Relaxed structures: PbI2 on BiOBr

In the stack, the two sheets are strained by up to about 3% to share a cell.

The stack (Bi24Br24I20O24Pb10), relaxed in r2SCAN+rVV10:
102
Lattice="11.8877 0 0 4.5468 15.2815 0 0 0 27.0643" pbc="T T F"
Br 4.037 1.909 6.988
Br 7.998 1.911 6.989
Br 11.961 1.912 6.988
Br 4.181 5.732 6.989
Br 8.144 5.729 6.988
Br 12.108 5.731 6.99
Br 12.254 9.549 6.988
Br 4.328 9.55 6.989
Br 8.288 9.552 6.989
Br 4.475 13.37 6.988
Br 8.436 13.371 6.989
Br 12.398 13.372 6.988
Bi 1.981 0.001 8.591
Bi 5.943 0 8.59
Bi 9.908 0.002 8.591
Bi 2.129 3.823 8.592
Bi 6.087 3.821 8.592
Bi 10.053 3.822 8.592
Bi 2.275 7.64 8.592
Bi 6.236 7.641 8.593
Bi 10.197 7.639 8.592
Bi 6.382 11.459 8.591
Bi 10.344 11.46 8.592
Bi 14.307 11.459 8.591
O 0.003 0 9.826
O 3.961 0.001 9.829
O 7.925 0.002 9.823
O 4.11 3.82 9.83
O 8.07 3.822 9.828
O 12.037 3.824 9.827
O 4.255 7.641 9.831
O 8.215 7.637 9.828
O 12.18 7.641 9.828
O 4.4 11.46 9.829
O 8.361 11.46 9.827
O 12.325 11.457 9.824
O 2.059 1.912 9.871
O 6.017 1.911 9.872
O 9.981 1.914 9.867
O 2.201 5.733 9.873
O 6.163 5.73 9.874
O 10.126 5.731 9.874
O 6.305 9.55 9.872
O 10.269 9.547 9.87
O 14.234 9.55 9.873
O 6.455 13.371 9.871
O 10.414 13.371 9.866
O 14.382 13.37 9.867
Bi 4.032 1.912 11.109
Bi 7.995 1.914 11.102
Bi 11.962 1.911 11.108
Bi 4.183 5.731 11.116
Bi 8.141 5.732 11.11
Bi 12.107 5.73 11.108
Bi 4.33 9.548 11.11
Bi 12.254 9.547 11.104
Bi 8.291 9.551 11.111
Bi 4.476 13.368 11.103
Bi 8.435 13.372 11.104
Bi 12.4 13.371 11.101
Br 1.983 0.013 12.721
Br 9.916 0.012 12.654
Br 2.142 3.833 12.705
Br 6.092 3.817 12.731
Br 10.074 3.814 12.705
Br 2.278 7.645 12.729
Br 6.225 7.632 12.714
Br 10.183 7.643 12.715
Br 10.326 11.448 12.665
Br 6.379 11.451 12.724
Br 14.29 11.481 12.703
Br 10.503 15.26 12.7
I 5.302 1.215 16.309
I 0.998 2.707 16.297
I 8.586 4.261 16.303
I 4.3 5.778 16.265
I 11.898 7.303 16.294
I 7.604 8.847 16.283
I 3.304 10.347 16.302
I 10.892 11.907 16.34
I 6.578 13.418 16.3
I 14.151 14.939 16.351
Pb 0.317 0.17 18.187
Pb 7.893 1.703 18.189
Pb 3.598 3.23 18.171
Pb 11.187 4.756 18.176
Pb 6.879 6.284 18.168
Pb 2.586 7.809 18.172
Pb 10.168 9.334 18.181
Pb 5.871 10.866 18.175
Pb 13.463 12.391 18.197
Pb 9.153 13.926 18.186
I 2.893 0.677 20.058
I 10.477 2.202 20.055
I 6.174 3.735 20.055
I 1.874 5.257 20.055
I 9.462 6.784 20.052
I 5.166 8.313 20.055
I 12.753 9.834 20.057
I 8.456 11.371 20.055
I 4.16 12.895 20.061
I 11.739 14.427 20.058
